Relaxed structures: Hf3Si on amorphous HfO2

The learned potential PET-MAD made the oxide and the electrode by melting and quenching. DFT then relaxed the atoms toward forces of 0.1 eV/Å.

A periodic stack of oxide and electrode (Hf87O84Si15), relaxed in r2SCAN:
186
Lattice="10.5 0 0 0 10.5 0 0 0 25.5917" pbc="T T T"
O 4.181 3.809 0.151
O 8.351 3.508 0.449
Hf 6.284 3.057 0.461
O 4.313 8.753 0.816
Hf 5.887 7.051 0.897
O 1.734 8.651 0.892
Hf 5.438 10.479 0.899
O 7.005 9.064 1.024
O 10.043 5.393 1.131
O 9.707 8.242 1.085
O 3.984 6.272 1.193
Hf 10.245 3.459 1.29
O 2.689 0.674 1.422
Hf 0.225 10.009 1.405
O 5.083 1.892 1.648
O 2.022 3.218 1.588
O 7.746 6.386 1.657
Hf 0.71 6.923 1.809
O 0.059 1.569 2.023
O 5.85 4.267 2.288
Hf 3.646 4.57 2.262
Hf 8.13 8.171 2.69
Hf 3.148 9.338 2.66
O 9.013 10.097 2.657
O 6.019 7.564 2.89
O 5.188 10.192 2.867
O 1.84 5.345 3.064
O 2.056 7.725 3.102
Hf 1.974 1.67 3.153
O 7.217 1.956 3.169
O 9.224 3.523 3.175
O 1.274 10.147 3.156
O 9.838 7.215 3.452
Hf 9.068 1.399 3.556
Hf 7.304 4.187 3.634
Hf 5.234 1.645 3.743
O 3.581 2.982 3.725
O 3.362 0.518 4.152
O 4.286 5.588 4.206
O 7.551 5.887 4.559
O 3.882 8.198 4.616
O 0.539 1.847 4.71
Hf 2.462 6.55 4.652
O 7.718 8.406 4.74
Hf 5.89 7.203 4.875
O 6.006 3.33 4.98
O 8.714 0.671 5.34
O 5.805 0.672 5.537
Hf 9.443 7.072 5.484
O 1.082 7.42 5.839
Hf 4.046 9.888 5.786
Hf 4.421 4.25 5.936
O 10.027 5.137 5.93
Hf 0.73 3.534 5.986
O 2.426 4.773 6.169
Hf 0.074 0.287 6.303
O 5.557 5.87 6.407
O 5.734 8.699 6.381
Hf 7.442 9.913 6.351
O 2.034 10.148 6.382
O 9.482 8.96 6.576
O 3.777 2.343 6.656
O 8.226 6.736 7.174
Hf 5.609 1.814 7.498
Hf 1.72 8.318 7.699
Hf 2.617 1.092 7.993
Hf 9.658 5.172 8.049
Hf 6.594 5.811 8.2
Hf 5.011 9.394 8.441
Hf 10.329 2.24 8.541
Hf 2.287 4.586 8.56
Hf 9.02 8.208 8.579
Si 7.723 3.37 8.883
Hf 7.391 0.353 9.61
Hf 3.821 6.841 9.708
Si 6.707 8.05 9.936
Si 4.601 1.225 9.961
Si 2.773 9.452 10.033
Hf 5.308 3.843 10.098
Hf 0.85 6.954 10.17
Hf 0.175 10.164 10.156
Si 0.386 4.233 10.423
Hf 8.556 5.686 10.875
Hf 1.972 2.031 10.955
Hf 8.947 2.39 11.263
Hf 5.777 6.362 11.692
Hf 5.142 9.59 11.669
Hf 2.743 4.872 11.802
Hf 8.22 8.76 12.029
Si 7.261 0.746 12.523
Si 7.067 4.084 12.452
Hf 2.009 10.132 12.678
Hf 4.909 2.125 12.842
Hf 3.161 7.559 12.774
Hf 0.135 7.507 13.037
Hf 10.27 4.24 13.142
Hf 9.805 0.536 13.694
Si 5.979 7.909 13.754
Hf 2.099 2.47 13.995
Hf 8.022 6.165 14.034
Hf 5.031 5.067 14.223
Hf 7.612 2.736 14.741
Si 3.694 0.244 14.813
Hf 1.882 5.763 14.814
Si 9.033 8.658 14.947
Hf 6.505 10.326 14.889
Hf 1.343 8.984 15.396
Si 10.252 2.501 15.5
Hf 4.182 7.865 15.698
Si 9.348 4.68 15.812
Hf 4.495 2.617 15.952
Hf 6.969 7.792 16.617
Hf 9.179 0.162 16.705
Hf 1.669 1.091 16.713
Hf 6.603 4.876 16.813
Si 3.873 5.273 16.781
Hf 9.983 6.995 17.061
Si 6.759 1.507 17.166
Hf 1.258 4.147 17.29
Si 2.126 7.035 17.278
Hf 4.477 10.251 17.368
Hf 8.944 3.057 17.929
O 2.789 0.751 18.546
O 6.773 8.106 18.718
O 7.485 4.387 18.755
Hf 4.679 7.112 18.753
Hf 0.969 1.987 19.322
Hf 7.966 6.398 19.28
O 4.804 9.542 19.348
O 1.729 4.019 19.522
O 9.842 7.522 19.459
O 9.542 2.175 19.81
O 4.233 2.708 20.042
Hf 5.793 3.995 20.009
Hf 0.826 6.02 20.005
O 5.889 5.973 19.989
O 3.02 6.534 20.197
Hf 3.929 0.689 20.281
Hf 6.566 9.21 20.364
O 8.53 10.047 20.437
O 9.344 5.375 20.696
O 2.762 9.553 21.03
O 6.249 0.633 21.209
Hf 8.258 1.444 21.193
O 2.065 1.711 21.163
O 7.212 3.243 21.237
O 7.754 7.65 21.165
Hf 2.807 3.619 21.374
Hf 9.68 8.625 21.379
O 0.933 7.579 21.56
O 5.183 8.152 21.676
O 4.614 4.461 21.835
Hf 3.076 7.678 21.805
O 1.23 4.857 21.878
Hf 8.558 4.546 22.223
O 0.154 0.025 22.348
O 4.072 0.949 22.403
O 9.514 2.787 22.433
Hf 2.236 0.073 22.705
O 6.883 5.524 22.94
Hf 6.685 7.561 23.023
O 8.113 0.834 23.208
O 8.743 8.594 23.19
Hf 5.853 0.997 23.406
O 2.965 6.194 23.415
O 2.798 3.547 23.607
O 2.699 8.841 23.625
Hf 10.124 1.445 23.799
Hf 4.859 4.822 23.835
O 9.631 5.349 23.814
Hf 1.235 4.945 23.886
O 6.24 9.517 23.906
O 5.932 2.991 23.972
O 1.596 1.07 24.336
O 5.039 6.978 24.391
O 4.36 0.903 24.913
O 0.419 3.206 24.928
O 7.543 7.39 24.92
Hf 8.062 9.557 24.861
Hf 3.074 7.543 25.147
O 9.68 0.227 25.353
O 6.913 1.012 25.498
Hf 2.896 2.161 25.498
O 6.364 5.105 25.466
Hf 8.377 5.609 25.494
O 1.544 6.23 25.505

A periodic stack of oxide and electrode (Hf87O84Si15), relaxed in r2SCAN:
186
Lattice="10.5 0 0 0 10.5 0 0 0 25.8368" pbc="T T T"
O 5.671 3.898 0.014
O 3.205 4.621 0.022
O 4.924 9.538 0.098
Hf 1.104 4.354 0.223
O 1.066 9.291 0.154
O 7.597 9.285 0.281
O 9.6 0.72 0.385
Hf 1.404 0.746 0.503
Hf 7.943 4.143 0.523
O 6.997 5.951 0.524
Hf 4.863 5.844 0.637
O 3.309 7.507 0.72
O 9.627 7.743 0.724
O 5.737 1.423 1.15
Hf 4.029 2.94 1.199
Hf 1.182 7.443 1.154
Hf 7.778 7.595 1.431
O 9.81 3.597 1.468
O 2.055 3.104 1.812
O 2.688 10.243 1.936
O 1.175 5.596 1.997
Hf 4.229 8.957 2.055
Hf 9.357 1.732 2.217
O 5.708 7.402 2.212
O 7.525 3.07 2.277
O 4.521 4.76 2.274
O 0.654 0.915 2.439
O 8.261 5.983 2.783
O 0.581 8.279 3.005
O 8.058 0.462 3.075
Hf 6.256 1.513 3.185
O 4.463 2.468 3.213
O 5.292 10.146 3.186
O 8.12 8.292 3.413
Hf 1.316 4.09 3.544
Hf 1.528 10.01 3.699
O 3.327 8.55 3.908
O 9.528 2.642 4.042
Hf 8.242 4.325 4.01
O 10.231 5.1 4.246
Hf 6.587 6.854 4.16
Hf 9.851 7.099 4.198
Hf 4.876 4.322 4.264
O 2.777 5.027 4.453
O 6.688 3.074 4.708
O 10.306 0.049 4.762
Hf 8.194 9.861 4.901
O 2.803 0.343 5.077
O 6.404 0.533 5.057
O 1.468 2.686 5.053
O 4.908 6.251 5.093
Hf 4.63 9.821 5.203
O 8.017 5.905 5.407
O 1.016 7.228 5.41
O 6.417 8.513 5.534
O 9.276 8.331 5.717
Hf 10.165 1.853 5.824
Hf 2.929 6.708 5.76
O 4.468 3.4 6.17
O 8.429 0.773 6.536
Hf 2.895 1.972 6.455
Hf 6.435 2.029 6.6
O 3.981 8.368 6.586
O 4.678 0.853 6.692
O 9.398 3.573 6.686
Hf 0.112 7.768 7.251
O 0.984 1.773 7.392
Hf 8.211 5.212 7.481
Hf 5.896 7.761 7.534
Hf 4.849 4.495 7.989
Hf 0.284 3.643 8.345
Si 2.245 5.724 8.281
Hf 2.854 8.504 8.437
Hf 7.998 0.007 8.569
Hf 4.63 0.82 8.812
Si 8.268 7.744 8.902
Hf 1.701 0.867 9.233
Hf 6.861 2.582 9.48
Hf 10.417 6.264 9.883
Si 8.806 4.234 10.025
Hf 2.99 3.447 10.075
Hf 6.629 5.81 10.148
Hf 10.419 9.296 10.191
Hf 5.513 8.815 10.252
Hf 3.429 6.459 10.849
Si 2.588 9.224 10.993
Hf 10.479 2.404 11.331
Hf 8.104 7.908 11.647
Hf 7.364 0.374 11.687
Hf 4.169 0.934 11.694
Si 1.286 4.936 11.921
Hf 5.668 3.483 11.977
Hf 0.843 7.562 12.426
Hf 8.649 5.286 12.652
Si 9.583 9.662 12.927
Si 8.26 2.553 12.971
Hf 4.232 8.697 12.997
Hf 1.516 0.234 13.132
Hf 2.796 3.043 13.056
Hf 5.807 6.229 13.209
Hf 2.886 5.929 14.149
Hf 5.931 1.457 14.22
Hf 0.157 3.96 14.296
Hf 7.042 9.05 14.361
Si 2.083 8.653 14.627
Si 4.782 3.91 14.793
Hf 9.006 0.771 15.004
Hf 10.177 7.818 15.11
Hf 7.563 3.679 15.27
Si 4.866 7.643 15.398
Hf 7.593 6.438 15.624
Hf 3.908 10.376 15.582
Hf 2.353 3.064 15.98
Si 1.481 5.603 16.41
Si 6.614 0.151 16.565
Si 10.205 2.605 16.616
Hf 1.123 0.093 16.697
Hf 4.646 5.512 17.034
Hf 2.642 7.924 17.114
Hf 5.055 2.297 17.295
Hf 8.586 8.955 17.32
Hf 9.571 5.077 17.54
Si 6.937 4.219 17.842
Hf 5.52 8.48 17.951
Hf 8.127 1.882 18.095
Si 7.298 6.612 18.199
O 1.242 0.587 18.852
O 3.942 5.215 19.098
Hf 1.925 5.463 19.115
O 2.077 7.502 19.063
O 4.199 2.008 19.171
O 9.454 8.731 19.192
O 10.321 5.7 19.434
Hf 0.951 9.144 19.47
O 1.53 3.374 19.895
Hf 5.516 5.929 20.043
O 4.94 8.187 20.012
O 8.017 1.493 20.09
Hf 2.441 1.593 20.114
Hf 5.912 1.952 20.378
Hf 9.144 7.116 20.45
O 6.11 3.964 20.7
O 2.417 9.865 20.877
O 6.204 10.448 20.954
O 7.421 6.104 21.217
O 0.411 7.921 21.188
O 2.257 5.364 21.331
Hf 4.495 9.544 21.419
O 4.132 1.208 21.548
O 10.154 10.398 21.487
Hf 7.928 4.075 21.68
Hf 8.178 10.477 21.705
Hf 0.822 3.922 21.781
O 7.957 8.474 21.769
O 9.709 5.405 22.026
O 4.892 6.17 21.997
O 1.799 2.121 22.155
O 7.008 2.305 22.338
O 9.579 2.888 22.487
Hf 1.055 9.362 22.548
Hf 6.676 7.03 22.926
Hf 3.232 5.595 23.037
O 5.367 8.723 23.086
O 4.101 3.564 23.329
O 2.568 7.489 23.332
O 7.079 4.793 23.361
O 3.039 10.04 23.44
Hf 3.284 1.618 23.464
O 1.361 4.645 23.61
O 8.257 0.146 23.831
O 10.421 8.214 23.76
Hf 5.983 3.19 23.897
Hf 10 6.2 23.911
O 0.385 0.264 24.067
O 5.305 1.237 24.095
Hf 9.59 1.892 24.242
O 8.199 7.105 24.176
O 4.915 6.626 24.527
Hf 3.891 8.432 24.516
O 9.449 4.623 25.075
O 7.717 2.436 25.154
O 0.724 2.495 25.244
Hf 9.542 9.349 25.167
O 0.945 6.312 25.382
Hf 6.433 0.363 25.484
O 3.128 1.611 25.589

A periodic stack of oxide and electrode (Hf87O84Si15), relaxed in r2SCAN:
186
Lattice="10.5 0 0 0 10.5 0 0 0 26.1623" pbc="T T T"
Hf 5.539 1.44 0.069
Hf 3.218 9.121 0.082
Hf 8.247 9.513 0.144
Hf 5.432 6.507 0.389
O 9.711 8.037 0.501
O 2.061 0.356 0.637
O 1.493 5.634 0.847
O 1.876 3.074 0.871
O 6.772 8.351 1.004
O 4.535 10.35 1.143
O 7.016 5.49 1.17
O 1.701 8.142 1.233
O 7.04 0.563 1.253
O 9.47 4.848 1.39
O 4.01 5.245 1.403
O 4.249 7.848 1.538
O 10.221 2.12 1.636
O 4.486 2.332 1.691
O 9.273 9.984 1.917
Hf 0.535 3.952 2.224
Hf 2.754 6.734 2.373
Hf 3.003 0.801 2.473
Hf 10.366 8.419 2.526
Hf 5.924 9.43 2.529
Hf 8.532 1.311 2.602
O 7.582 3.049 2.685
Hf 7.877 5 3.016
Hf 4.135 3.766 3.079
O 2.19 4.848 3.217
O 9.025 7.006 3.199
O 1.438 10.169 3.247
O 5.711 4.983 3.428
O 1.156 7.153 3.606
O 4.263 10.226 3.62
O 2.509 2.353 3.676
O 7.317 10.455 3.699
O 9.763 4.027 3.856
O 5.835 8.143 4.073
O 3.595 6.955 4.298
O 9.596 1.083 4.399
O 4.824 2.599 4.682
O 9.857 9.01 4.695
O 7.5 5.865 4.887
Hf 1.91 5.911 5.114
Hf 5.394 6.006 5.16
Hf 0.969 10.19 5.154
O 3.649 4.714 5.286
Hf 8.97 7.173 5.292
Hf 4.587 9.188 5.397
Hf 10.026 2.764 5.526
Hf 8.056 10.415 5.568
O 1.123 4.075 5.683
Hf 2.897 2.846 5.821
O 2.6 9.345 5.777
O 5.994 0.057 5.967
O 1.25 1.529 6.064
O 7.921 1.942 6.114
O 0.143 6.426 6.064
Hf 5.916 2.313 6.328
O 7.905 8.539 6.33
O 5.954 4.416 6.463
O 5.199 7.596 6.605
O 4.093 1.654 6.957
Hf 0.02 4.978 7.606
Hf 6.712 7.99 7.945
Hf 7.127 5.031 8.001
Hf 8.558 2.308 8.172
Hf 0.843 1.719 8.334
Si 2.448 4.058 8.472
Hf 3.99 1.556 8.98
Hf 2.254 6.836 9.19
Si 9.49 10.248 9.279
Si 8.937 4.434 9.836
Hf 9.716 7.231 9.778
Hf 6.798 10.439 9.971
Hf 6.565 2.963 10.293
Hf 1.501 9.88 10.4
Hf 4.148 4.671 10.504
Hf 4.359 8.715 10.512
Hf 6.635 6.576 10.695
Si 2.051 2.128 10.764
Hf 1.049 4.637 10.802
Hf 9.604 1.967 11.053
Hf 4.426 1.014 11.871
Hf 1.222 7.409 12.066
Hf 9.008 9.224 12.147
Hf 9.147 5.489 12.183
Si 7.292 1.004 12.352
Hf 4.078 6.505 12.885
Si 3.028 9.289 12.914
Hf 1.183 0.979 13.046
Hf 3.043 3.449 13.104
Hf 6.141 4.439 13.09
Si 7.257 6.982 13.337
Hf 5.733 9.243 13.285
Si 0.011 3.454 13.376
Si 9.765 7.332 14.021
Hf 5.841 2.001 14.374
Hf 8.929 1.446 14.54
Hf 1.236 5.645 14.546
Hf 0.422 9.497 14.856
Hf 3.493 0.509 15.015
Hf 8.802 5.012 15.057
Hf 7.928 8.856 15.262
Hf 3.026 7.872 15.418
Hf 4.015 4.35 15.647
Hf 5.97 6.459 15.605
Hf 1.269 2.93 15.697
Si 5.298 9.049 16.131
Si 6.917 3.691 16.334
Hf 6.364 0.959 16.906
Si 9.059 10.472 17.013
Si 10.492 4.904 17.112
Si 2.217 5.85 17.128
Hf 10.246 7.61 17.109
Si 3.586 2.037 17.221
Hf 1.223 0.63 17.409
Hf 9.194 2.611 17.808
Hf 7.819 5.777 17.977
Hf 6.992 8.752 18.217
Hf 3.814 9.943 18.185
Hf 4.51 6.872 18.331
Hf 5.256 3.804 18.55
O 0.185 7.568 19.196
O 0.751 1.278 19.373
O 3.033 8.546 19.682
Hf 1.087 9.318 19.735
O 9.293 2.952 19.885
O 3.556 3.437 19.95
O 8.409 5.519 20.03
O 4.361 0.273 20.141
Hf 2.674 1.616 20.238
O 6.301 3.378 20.308
O 6.775 8.854 20.253
O 9.707 9.905 20.526
Hf 6.75 6.726 20.644
O 4.612 6.801 20.647
Hf 3.315 5.183 20.798
O 7.843 1.102 20.903
Hf 10.279 6.51 20.865
Hf 4.74 8.885 20.935
Hf 5.873 1.513 21.024
Hf 10.062 1.393 21.056
Hf 8.05 3.816 21.287
O 1.708 0.015 21.379
O 1.336 5.23 21.355
O 8.638 7.586 21.703
Hf 8.112 9.651 21.695
O 1.288 2.537 21.789
O 0.829 7.939 21.818
O 4.028 1.801 22.039
O 6.063 10.325 22.242
O 6.872 5.308 22.263
O 9.351 2.768 22.549
O 4.11 4.639 22.504
O 9.482 5.265 22.452
O 6.2 7.808 22.546
O 3.717 9.066 22.736
O 6.737 2.7 22.858
O 9.16 0.267 22.974
Hf 0.557 4.008 23.03
Hf 1.78 9.226 22.987
Hf 8.009 6.674 23.49
Hf 5.559 4.268 23.737
Hf 3.175 1.573 23.756
Hf 5.733 9.243 23.965
O 1.545 0.407 24.151
Hf 8.336 1.746 24.172
O 1.422 5.381 24.437
O 7.742 8.475 24.449
O 1.796 2.917 24.496
O 4.262 0.201 24.847
O 6.833 5.59 24.792
O 1.796 8.252 24.818
O 6.845 0.301 24.907
O 4.388 2.818 24.906
O 9.684 3.195 25.002
O 9.338 6.083 24.95
O 4.399 5.402 25.123
O 4.733 8.08 25.267
O 9.428 0.629 25.588
O 7.056 2.909 25.582
Hf 2.729 4.427 25.721
Hf 0.592 6.901 25.724
Hf 0.679 1.622 25.962
Hf 8.299 4.562 25.964
